Relaxed structures: P63/mmc WS2(0001) on Cmce P(010)

10 cells of WS2(0001) on 6 of P(010), with [1-100] along [10-1]; the film is strained by +2.7% and −0.9% in the plane and +0.1% along its normal. The learned potential PET-MAD placed the film on the substrate, for up to three pairs of terminations. DFT then relaxed up to 6 Å on each side of the interface, with the rest of the substrate held and the rest of the film rigid, and the same atoms of each slab alone.

The interface (120 P, 80 S and 40 W atoms), relaxed in r2SCAN+rVV10:
240
Lattice="3.2871 4.4837 0 -13.1486 8.9673 0 0 0 61.44" pbc="T T F"
P -0.008 0.436 6.55
P -1.651 1.893 6.557
P -6.582 4.92 6.55
P -3.295 4.92 6.55
P -0.008 4.92 6.55
P -8.226 6.376 6.557
P -4.939 6.376 6.557
P -1.651 6.376 6.557
P -9.87 9.404 6.55
P -6.582 9.404 6.55
P -11.513 10.86 6.557
P -8.226 10.86 6.557
P -1.651 2.674 8.647
P 1.636 2.674 8.647
P -3.296 4.137 8.642
P -0.009 4.137 8.642
P -8.225 7.158 8.647
P -4.938 7.158 8.647
P -1.651 7.158 8.647
P -9.87 8.621 8.642
P -6.583 8.621 8.642
P -3.296 8.621 8.642
P -8.225 11.642 8.647
P -9.87 13.105 8.642
P 0 1.855 11.862
P -4.931 4.871 11.862
P -1.644 4.871 11.862
P 1.644 4.871 11.862
P -6.574 6.339 11.862
P -3.287 6.339 11.862
P 0 6.339 11.862
P -11.505 9.354 11.862
P -8.218 9.354 11.862
P -4.931 9.354 11.862
P -9.861 10.822 11.862
P -6.574 10.822 11.862
P -3.287 2.629 13.973
P 0 2.629 13.973
P -4.931 4.097 13.973
P -1.644 4.097 13.973
P 1.644 4.097 13.973
P -9.861 7.112 13.973
P -6.574 7.112 13.973
P -3.287 7.112 13.973
P -11.505 8.58 13.973
P -8.218 8.58 13.973
P -4.931 8.58 13.973
P -9.861 11.596 13.973
P 0 0.387 17.192
P -1.644 1.855 17.192
P -6.574 4.871 17.192
P -3.287 4.871 17.192
P 0 4.871 17.192
P -8.218 6.339 17.192
P -4.931 6.339 17.192
P -1.644 6.339 17.192
P -9.861 9.354 17.192
P -6.574 9.354 17.192
P -11.505 10.822 17.192
P -8.218 10.822 17.192
P -1.644 2.629 19.303
P 1.644 2.629 19.303
P -3.287 4.097 19.303
P 0 4.097 19.303
P -8.218 7.112 19.303
P -4.931 7.112 19.303
P -1.644 7.112 19.303
P -9.861 8.58 19.303
P -6.574 8.58 19.303
P -3.287 8.58 19.303
P -8.218 11.596 19.303
P -9.861 13.064 19.303
P 0 1.855 22.522
P -4.931 4.871 22.522
P -1.644 4.871 22.522
P 1.644 4.871 22.522
P -6.574 6.339 22.522
P -3.287 6.339 22.522
P 0 6.339 22.522
P -11.505 9.354 22.522
P -8.218 9.354 22.522
P -4.931 9.354 22.522
P -9.861 10.822 22.522
P -6.574 10.822 22.522
P -3.287 2.629 24.633
P 0 2.629 24.633
P -4.931 4.097 24.633
P -1.644 4.097 24.633
P 1.644 4.097 24.633
P -9.861 7.112 24.633
P -6.574 7.112 24.633
P -3.287 7.112 24.633
P -11.505 8.58 24.633
P -8.218 8.58 24.633
P -4.931 8.58 24.633
P -9.861 11.596 24.633
P 0.002 0.322 27.818
P -1.63 1.811 27.827
P -6.578 4.796 27.811
P -3.279 4.798 27.828
P 0.007 4.825 27.804
P -8.216 6.28 27.814
P -4.93 6.268 27.792
P -1.648 6.289 27.832
P -9.864 9.281 27.839
P -6.565 9.282 27.823
P -11.502 10.763 27.82
P -8.215 10.752 27.822
P -1.627 2.58 29.945
P 1.634 2.575 29.93
P -3.289 4.038 29.95
P 0.007 4.068 29.913
P -8.212 7.05 29.931
P -4.927 7.025 29.904
P -6.56 8.512 29.937
P -3.3 8.515 29.927
P -8.217 11.512 29.934
P -9.853 12.992 29.928
P -1.646 7.047 29.954
P -9.863 8.516 29.954
S -0.381 0.518 33.267
S -3.014 2.305 33.264
S -0.048 3.646 33.273
S -5.632 4.1 33.27
S -2.678 5.45 33.262
S -8.267 5.887 33.264
S -5.31 7.242 33.274
S -10.896 7.692 33.273
S -7.945 9.032 33.262
S -10.564 10.824 33.266
W 0.726 1.997 34.822
W -1.908 3.792 34.816
W 1.051 5.138 34.819
W -4.533 5.588 34.821
W -1.577 6.931 34.822
W -7.168 7.38 34.818
W -4.205 8.725 34.822
W -9.793 9.174 34.823
W -6.837 10.516 34.817
W -9.467 12.313 34.82
S -0.38 0.513 36.374
S -3.007 2.307 36.373
S -0.052 3.651 36.372
S -5.636 4.101 36.375
S -2.679 5.444 36.373
S -8.269 5.894 36.372
S -5.311 7.24 36.373
S -10.898 7.685 36.373
S -7.938 9.032 36.373
S -10.567 10.827 36.375
S 0.758 1.974 39.484
S -1.872 3.767 39.484
S 1.087 5.113 39.484
S -4.502 5.561 39.484
S -1.543 6.906 39.484
S -7.131 7.354 39.484
S -4.173 8.699 39.484
S -9.761 9.148 39.484
S -6.803 10.493 39.484
S -9.432 12.286 39.484
W -0.343 0.485 41.039
W -2.972 2.279 41.039
W -0.014 3.624 41.039
W -5.602 4.072 41.039
W -2.644 5.418 41.039
W -8.232 5.866 41.039
W -5.273 7.211 41.039
W -10.862 7.659 41.039
W -7.903 9.005 41.039
W -10.533 10.798 41.039
S 0.757 1.974 42.594
S -1.873 3.767 42.594
S 1.085 5.112 42.594
S -4.503 5.561 42.594
S -1.544 6.906 42.594
S -7.132 7.354 42.594
S -4.174 8.699 42.594
S -9.762 9.148 42.594
S -6.804 10.493 42.594
S -9.434 12.286 42.594
S -0.342 0.481 45.704
S -2.972 2.274 45.704
S -0.013 3.619 45.704
S -5.601 4.067 45.704
S -2.643 5.413 45.704
S -8.231 5.861 45.704
S -5.273 7.206 45.704
S -10.861 7.654 45.704
S -7.902 8.999 45.704
S -10.532 10.793 45.704
W 0.758 1.969 47.258
W -1.871 3.763 47.258
W 1.087 5.108 47.258
W -4.501 5.556 47.258
W -1.543 6.901 47.258
W -7.131 7.349 47.258
W -4.172 8.695 47.258
W -9.76 9.143 47.258
W -6.802 10.488 47.258
W -9.432 12.281 47.258
S -0.342 0.48 48.812
S -2.971 2.273 48.812
S -0.013 3.618 48.812
S -5.601 4.067 48.812
S -2.643 5.412 48.812
S -8.231 5.86 48.812
S -5.272 7.205 48.812
S -10.861 7.654 48.812
S -7.902 8.999 48.812
S -10.532 10.792 48.812
S 0.755 1.979 51.867
S -1.875 3.773 51.867
S 1.083 5.118 51.867
S -4.505 5.566 51.867
S -1.546 6.911 51.867
S -7.135 7.36 51.867
S -4.176 8.705 51.867
S -9.764 9.153 51.867
S -6.806 10.498 51.867
S -9.436 12.292 51.867
W -0.347 0.491 53.421
W -2.977 2.284 53.421
W -0.018 3.629 53.421
W -5.606 4.077 53.421
W -2.648 5.423 53.421
W -8.236 5.871 53.421
W -5.278 7.216 53.421
W -10.866 7.664 53.421
W -7.907 9.009 53.421
W -10.537 10.803 53.421
S 0.754 1.979 54.976
S -1.876 3.773 54.976
S 1.083 5.118 54.976
S -4.506 5.566 54.976
S -1.547 6.911 54.976
S -7.135 7.36 54.976
S -4.177 8.705 54.976
S -9.765 9.153 54.976
S -6.807 10.498 54.976
S -9.436 12.292 54.976

The strained slab of P63/mmc WS2(0001) alone (80 S and 40 W atoms), relaxed in r2SCAN+rVV10:
120
Lattice="3.2871 4.4837 0 -13.1486 8.9673 0 0 0 35.84" pbc="T T F"
S -0.377 0.509 7.094
S -3.008 2.303 7.095
S -0.049 3.648 7.094
S -5.638 4.096 7.093
S -2.679 5.442 7.094
S -8.267 5.889 7.094
S -5.309 7.235 7.094
S -10.897 7.683 7.094
S -7.938 9.028 7.094
S -10.568 10.821 7.094
W 0.721 1.998 8.647
W -1.908 3.792 8.648
W 1.05 5.137 8.647
W -4.539 5.584 8.647
W -1.58 6.93 8.648
W -7.168 7.378 8.647
W -4.21 8.723 8.648
W -9.798 9.172 8.647
W -6.839 10.517 8.647
W -9.469 12.31 8.648
S -0.38 0.513 10.201
S -3.009 2.305 10.201
S -0.051 3.65 10.201
S -5.64 4.098 10.201
S -2.681 5.444 10.201
S -8.27 5.891 10.2
S -5.311 7.236 10.201
S -10.899 7.685 10.201
S -7.94 9.031 10.2
S -10.57 10.824 10.201
S 0.71 2.01 13.255
S -1.92 3.803 13.255
S 1.039 5.148 13.255
S -4.549 5.597 13.255
S -1.591 6.942 13.255
S -7.179 7.39 13.255
S -4.221 8.735 13.255
S -9.809 9.184 13.255
S -6.85 10.529 13.255
S -9.48 12.322 13.255
W -0.39 0.521 14.809
W -3.02 2.315 14.809
W -0.062 3.66 14.809
W -5.65 4.108 14.809
W -2.691 5.454 14.809
W -8.28 5.902 14.809
W -5.321 7.247 14.809
W -10.909 7.695 14.809
W -7.951 9.04 14.809
W -10.581 10.834 14.809
S 0.709 2.01 16.364
S -1.921 3.803 16.364
S 1.038 5.148 16.364
S -4.551 5.597 16.364
S -1.592 6.942 16.364
S -7.18 7.39 16.364
S -4.222 8.735 16.364
S -9.81 9.184 16.364
S -6.851 10.529 16.364
S -9.481 12.322 16.364
S -0.39 0.516 19.474
S -3.019 2.31 19.474
S -0.061 3.655 19.474
S -5.649 4.103 19.474
S -2.691 5.449 19.474
S -8.279 5.897 19.474
S -5.321 7.242 19.474
S -10.909 7.69 19.474
S -7.95 9.035 19.474
S -10.58 10.829 19.474
W 0.711 2.005 21.029
W -1.919 3.798 21.029
W 1.039 5.144 21.029
W -4.549 5.592 21.029
W -1.59 6.937 21.029
W -7.178 7.385 21.029
W -4.22 8.73 21.029
W -9.808 9.179 21.029
W -6.85 10.524 21.029
W -9.479 12.317 21.029
S -0.389 0.516 22.582
S -3.019 2.309 22.582
S -0.061 3.654 22.582
S -5.649 4.103 22.582
S -2.69 5.448 22.582
S -8.279 5.896 22.582
S -5.32 7.241 22.582
S -10.908 7.69 22.582
S -7.95 9.035 22.582
S -10.58 10.828 22.582
S 0.707 2.015 25.637
S -1.923 3.809 25.637
S 1.035 5.154 25.637
S -4.553 5.602 25.637
S -1.594 6.947 25.637
S -7.182 7.396 25.637
S -4.224 8.741 25.637
S -9.812 9.189 25.637
S -6.854 10.534 25.637
S -9.483 12.328 25.637
W -0.395 0.526 27.192
W -3.025 2.32 27.192
W -0.066 3.665 27.192
W -5.654 4.113 27.192
W -2.696 5.458 27.192
W -8.284 5.907 27.192
W -5.326 7.252 27.192
W -10.914 7.7 27.192
W -7.955 9.045 27.192
W -10.585 10.839 27.192
S 0.706 2.015 28.747
S -1.924 3.809 28.747
S 1.035 5.154 28.747
S -4.553 5.602 28.747
S -1.595 6.947 28.747
S -7.183 7.396 28.747
S -4.225 8.741 28.747
S -9.813 9.189 28.747
S -6.854 10.534 28.747
S -9.484 12.328 28.747
